Relaxed structures: Pa-3 MgSe2(110) on P42/nmc Zn3P2(100)

3 cells of MgSe2(110) on 2 of Zn3P2(100), with [1-11] along [001]; the film is strained by +1.4% and +1.3% in the plane and −0.7% along its normal. The learned potential PET-MAD placed the film on the substrate, for up to three pairs of terminations. DFT then relaxed up to 6 Å on each side of the interface, with the rest of the substrate held and the rest of the film rigid, and the same atoms of each slab alone.

The interface (Mg48P96Se96Zn144), relaxed in r2SCAN+rVV10:
384
Lattice="0 11.3062 0 -15.9922 0 0 0 0 56" pbc="T T F"
P -14.125 5.682 6.5
P -9.85 5.693 6.503
P -6.128 5.682 6.5
P -1.853 5.693 6.503
Zn -7.996 4.267 6.63
Zn 0.001 4.267 6.63
Zn -11.99 6.515 6.811
Zn -3.994 6.515 6.811
Zn -15.98 6.919 7.178
Zn -7.984 6.919 7.178
P -11.99 2.763 8.376
P -7.996 2.755 8.381
P -3.994 2.763 8.376
P 0 2.755 8.381
P -11.99 8.327 8.391
P -3.994 8.327 8.391
Zn -13.57 4.658 8.505
Zn -10.403 4.655 8.501
Zn -5.574 4.658 8.505
Zn -2.407 4.655 8.501
P -15.986 8.652 8.654
P -7.99 8.652 8.654
Zn -14.047 1.69 8.864
Zn -9.938 1.685 8.858
Zn -6.051 1.69 8.864
Zn -1.942 1.685 8.858
Zn -13.875 9.416 8.976
Zn -10.102 9.411 8.971
Zn -5.879 9.416 8.976
Zn -2.106 9.411 8.971
Zn -11.99 6.843 10.226
Zn -3.994 6.843 10.226
Zn -15.991 6.969 10.318
Zn -7.994 6.969 10.318
P -13.946 0.014 10.502
P -10.023 0.012 10.498
P -5.95 0.014 10.502
P -2.027 0.012 10.498
Zn -11.987 1.81 10.537
Zn -3.991 1.81 10.537
Zn -15.983 3.934 10.474
Zn -7.987 3.934 10.474
P -14.035 5.619 10.634
P -9.949 5.62 10.633
P -6.039 5.619 10.634
P -1.953 5.62 10.633
Zn -15.982 10.103 10.842
Zn -7.986 10.103 10.842
Zn -11.983 10.144 11.028
Zn -3.987 10.144 11.028
Zn -14.255 1.206 12.575
Zn -9.734 1.206 12.575
Zn -6.259 1.206 12.575
Zn -1.738 1.206 12.575
P -11.994 2.774 12.575
P -7.996 2.788 12.575
P -3.998 2.774 12.575
P 0 2.788 12.575
Zn -13.733 4.346 12.575
Zn -10.255 4.346 12.575
Zn -5.737 4.346 12.575
Zn -2.259 4.346 12.575
Zn -14.019 7.309 12.575
Zn -9.969 7.309 12.575
Zn -6.023 7.309 12.575
Zn -1.973 7.309 12.575
P -11.994 8.427 12.575
P -3.998 8.427 12.575
P -7.996 8.518 12.575
P 0 8.518 12.575
Zn -11.994 9.999 14.314
Zn -3.998 9.999 14.314
Zn -7.996 10.1 14.313
Zn 0 10.1 14.313
Zn -7.996 3.997 14.548
Zn 0 3.997 14.548
P -14.024 5.653 14.544
P -9.965 5.653 14.544
P -6.028 5.653 14.544
P -1.969 5.653 14.544
P -13.963 0 14.605
P -10.026 0 14.605
P -5.967 0 14.605
P -2.03 0 14.605
Zn -11.994 1.656 14.6
Zn -3.998 1.656 14.6
Zn -11.994 6.86 14.836
Zn -3.998 6.86 14.836
Zn -7.996 6.96 14.834
Zn 0 6.96 14.834
Zn -14.253 1.307 16.573
Zn -9.735 1.307 16.573
Zn -6.257 1.307 16.573
Zn -1.739 1.307 16.573
P -11.994 2.865 16.573
P -7.996 2.879 16.573
P -3.998 2.865 16.573
P 0 2.879 16.573
Zn -13.732 4.447 16.573
Zn -10.257 4.447 16.573
Zn -5.736 4.447 16.573
Zn -2.261 4.447 16.573
P -11.994 8.441 16.573
P -3.998 8.441 16.573
P -7.996 8.532 16.573
P 0 8.532 16.573
Zn -13.967 9.65 16.573
Zn -10.021 9.65 16.573
Zn -5.971 9.65 16.573
Zn -2.025 9.65 16.573
Zn -11.994 6.86 18.311
Zn -3.998 6.86 18.311
Zn -7.996 6.96 18.312
Zn 0 6.96 18.312
P -13.963 0 18.542
P -10.026 0 18.542
P -5.967 0 18.542
P -2.03 0 18.542
Zn -11.994 1.656 18.546
Zn -3.998 1.656 18.546
Zn -7.996 3.997 18.598
Zn 0 3.997 18.598
P -14.024 5.653 18.603
P -9.965 5.653 18.603
P -6.028 5.653 18.603
P -1.969 5.653 18.603
Zn -11.994 9.999 18.832
Zn -3.998 9.999 18.832
Zn -7.996 10.1 18.834
Zn 0 10.1 18.834
Zn -14.255 1.206 20.571
Zn -9.734 1.206 20.571
Zn -6.259 1.206 20.571
Zn -1.738 1.206 20.571
P -11.994 2.774 20.571
P -7.996 2.788 20.571
P -3.998 2.774 20.571
P 0 2.788 20.571
Zn -13.733 4.346 20.571
Zn -10.255 4.346 20.571
Zn -5.737 4.346 20.571
Zn -2.259 4.346 20.571
Zn -14.019 7.309 20.571
Zn -9.969 7.309 20.571
Zn -6.023 7.309 20.571
Zn -1.973 7.309 20.571
P -11.994 8.427 20.571
P -3.998 8.427 20.571
P -7.996 8.518 20.571
P 0 8.518 20.571
Zn -11.994 9.999 22.31
Zn -3.998 9.999 22.31
Zn -7.996 10.1 22.309
Zn 0 10.1 22.309
Zn -7.996 3.997 22.544
Zn 0 3.997 22.544
P -14.024 5.653 22.54
P -9.965 5.653 22.54
P -6.028 5.653 22.54
P -1.969 5.653 22.54
P -13.963 0 22.601
P -10.026 0 22.601
P -5.967 0 22.601
P -2.03 0 22.601
Zn -11.994 1.656 22.596
Zn -3.998 1.656 22.596
Zn -11.994 6.86 22.832
Zn -3.998 6.86 22.832
Zn -7.996 6.96 22.83
Zn 0 6.96 22.83
Zn -14.253 1.307 24.569
Zn -9.735 1.307 24.569
Zn -6.257 1.307 24.569
Zn -1.739 1.307 24.569
P -11.994 2.865 24.569
P -7.996 2.879 24.569
P -3.998 2.865 24.569
P 0 2.879 24.569
Zn -13.732 4.447 24.569
Zn -10.257 4.447 24.569
Zn -5.736 4.447 24.569
Zn -2.261 4.447 24.569
P -11.994 8.441 24.569
P -3.998 8.441 24.569
P -7.996 8.532 24.569
P 0 8.532 24.569
Zn -13.967 9.65 24.569
Zn -10.021 9.65 24.569
Zn -5.971 9.65 24.569
Zn -2.025 9.65 24.569
Zn -12.031 6.832 26.231
Zn -7.988 6.888 26.242
Zn -15.984 6.91 26.252
Zn -4.011 6.901 26.307
P -13.957 0.033 26.523
P -5.987 0.036 26.525
P -10.043 11.3 26.481
P -2.009 0.054 26.557
Zn -8.027 3.937 26.575
Zn -0.054 3.92 26.597
P -14.024 5.62 26.643
P -6.007 5.589 26.605
P -10.011 5.692 26.612
P -2 5.695 26.628
Zn -11.987 1.738 26.698
Zn -3.944 1.744 26.663
Zn -7.994 10.01 26.804
Zn -15.98 10.1 26.939
Zn -3.994 10.111 26.938
Zn -12.005 10.043 26.994
Zn -5.958 7.367 28.223
Zn -13.982 7.469 28.235
Zn -5.915 3.94 28.281
Zn -13.891 3.971 28.313
Zn -10.175 4.076 28.292
Zn -2.141 4.051 28.283
Zn -10.07 7.49 28.294
Zn -1.923 7.545 28.286
Zn -9.388 1.018 28.499
Zn -14.453 1.169 28.524
Zn -6.575 1.15 28.533
P -7.979 8.319 28.492
P -3.989 8.414 28.546
Zn -1.385 0.971 28.715
P -8.071 3.046 28.727
P -15.926 8.526 28.669
P -3.987 2.821 28.774
P -0.055 3.015 28.765
P -12.034 8.491 28.756
P -11.988 2.826 28.868
Zn -7.739 10.049 29.913
Zn -4.147 10.027 30.278
Zn -12.175 10.293 30.346
P -9.848 10.941 30.326
P -6.082 0.173 30.53
Zn -15.637 9.974 30.531
P -14.054 0.454 30.63
Zn -3.827 1.308 30.551
P -1.949 11.014 30.568
Zn -12.119 1.879 31.103
Se -9.605 1.607 31.44
Se -0.022 5.045 31.674
Se -5.041 8.383 31.866
Mg -0.639 0.81 32.488
Se -1.988 3.108 32.462
Se -9.613 5.252 32.479
Se -7.353 6.107 32.474
Se -14.614 8.64 32.508
Mg -7.789 0.123 32.57
Se -4.209 1.985 32.849
Se -12.429 9.576 32.766
Mg -6 3.948 33.1
Mg -14.078 4.096 33.137
Mg -10.989 7.381 33.111
Mg -2.941 7.807 33.228
Se -12.092 2.582 33.457
Se -0.887 6.243 33.591
Se -6.09 9.647 33.638
Se -2.151 10.161 33.906
Se -7.756 2.301 34.061
Se -13.08 6.267 34.115
Se -9.626 10.753 34.702
Mg -12.439 0.271 34.77
Se -15.192 0.887 34.809
Mg -9.998 3.864 34.775
Mg -4.369 0.148 34.907
Mg -1.816 3.993 34.947
Mg -7.112 7.518 34.899
Se -4.406 4.648 35.036
Mg -15.102 7.814 35.001
Se -9.632 8.386 35.044
Se -15.286 3.231 35.218
Se -4.487 7.006 35.181
Se -1.211 9.226 35.913
Se -6.479 1.612 35.962
Se -11.867 5.397 35.985
Se -2.538 1.649 36.243
Se -7.952 5.328 36.218
Se -13.176 9.276 36.21
Mg -8.432 0.137 37.149
Se -9.994 2.426 37.134
Mg -0.423 0.169 37.201
Se -12.227 1.596 37.175
Mg -5.789 3.917 37.248
Se -1.574 5.465 37.238
Se -15.297 6.195 37.203
Mg -11.109 7.707 37.237
Se -6.88 9.171 37.188
Se -4.637 9.98 37.204
Mg -13.723 3.884 37.275
Mg -3.098 7.73 37.307
Se -3.659 2.438 38.186
Se -8.99 6.206 38.186
Se -14.321 9.975 38.186
Se -15.655 2.437 38.507
Se -4.993 6.206 38.507
Se -10.324 9.975 38.507
Mg -12.42 0.156 39.475
Mg -4.424 0.158 39.478
Se -7.077 0.846 39.478
Se -7.104 3.23 39.48
Mg -9.755 3.927 39.478
Mg -1.758 3.924 39.475
Se -12.407 4.615 39.478
Se -12.435 6.999 39.48
Mg -15.086 7.695 39.478
Mg -7.089 7.693 39.475
Se -1.746 8.383 39.478
Se -1.773 10.768 39.48
Se -14.519 1.641 40.444
Se -3.857 5.41 40.444
Se -9.188 9.179 40.444
Se -10.52 1.643 40.772
Se -15.851 5.412 40.772
Se -5.19 9.181 40.772
Mg -8.425 0.155 41.741
Mg -0.426 0.152 41.74
Se -4.223 1.654 41.74
Se -1.96 2.424 41.739
Mg -13.756 3.924 41.741
Mg -5.757 3.921 41.74
Se -9.553 5.423 41.74
Se -7.291 6.192 41.739
Mg -11.088 7.69 41.74
Mg -3.094 7.692 41.741
Se -14.884 9.192 41.74
Se -12.621 9.961 41.739
Se -11.655 2.438 42.709
Se -0.994 6.206 42.709
Se -6.325 9.975 42.709
Se -7.658 2.437 43.03
Se -12.989 6.206 43.03
Se -2.328 9.975 43.03
Mg -12.421 0.158 44.001
Mg -4.424 0.156 43.998
Se -15.073 0.846 44
Se -15.1 3.23 44.003
Mg -9.755 3.924 43.998
Mg -1.759 3.927 44.001
Se -4.411 4.615 44
Se -4.439 6.999 44.003
Mg -15.085 7.693 43.998
Mg -7.09 7.695 44.001
Se -9.742 8.383 44
Se -9.769 10.768 44.003
Se -6.538 1.659 44.994
Se -11.869 5.428 44.994
Se -1.207 9.197 44.994
Se -2.55 1.654 45.245
Se -7.881 5.423 45.245
Se -13.212 9.192 45.245
Se -12.207 1.689 46.138
Se -1.546 5.458 46.138
Se -6.877 9.227 46.138
Se -9.927 2.357 46.219
Se -15.257 6.125 46.219
Se -4.596 9.894 46.219
Mg -0.529 0.217 46.33
Mg -5.86 3.985 46.33
Mg -11.19 7.754 46.33
Mg -8.369 0.164 46.377
Mg -13.7 3.933 46.377
Mg -3.038 7.701 46.377
Se -3.643 2.566 47.19
Se -8.973 6.334 47.19
Se -14.304 10.103 47.19
Se -15.517 2.411 47.739
Se -4.855 6.18 47.739
Se -10.186 9.948 47.739
Mg -4.449 0.302 48.123
Mg -9.779 4.071 48.123
Mg -15.11 7.84 48.123
Mg -12.424 0.191 48.212
Mg -1.763 3.96 48.212
Mg -7.093 7.728 48.212
Se -7.227 3.276 48.549
Se -12.558 7.045 48.549
Se -1.897 10.813 48.549
Se -7.026 0.876 48.614
Se -12.356 4.645 48.614
Se -1.695 8.414 48.614
Se -14.277 1.434 49.552
Se -3.616 5.203 49.552
Se -8.947 8.972 49.552
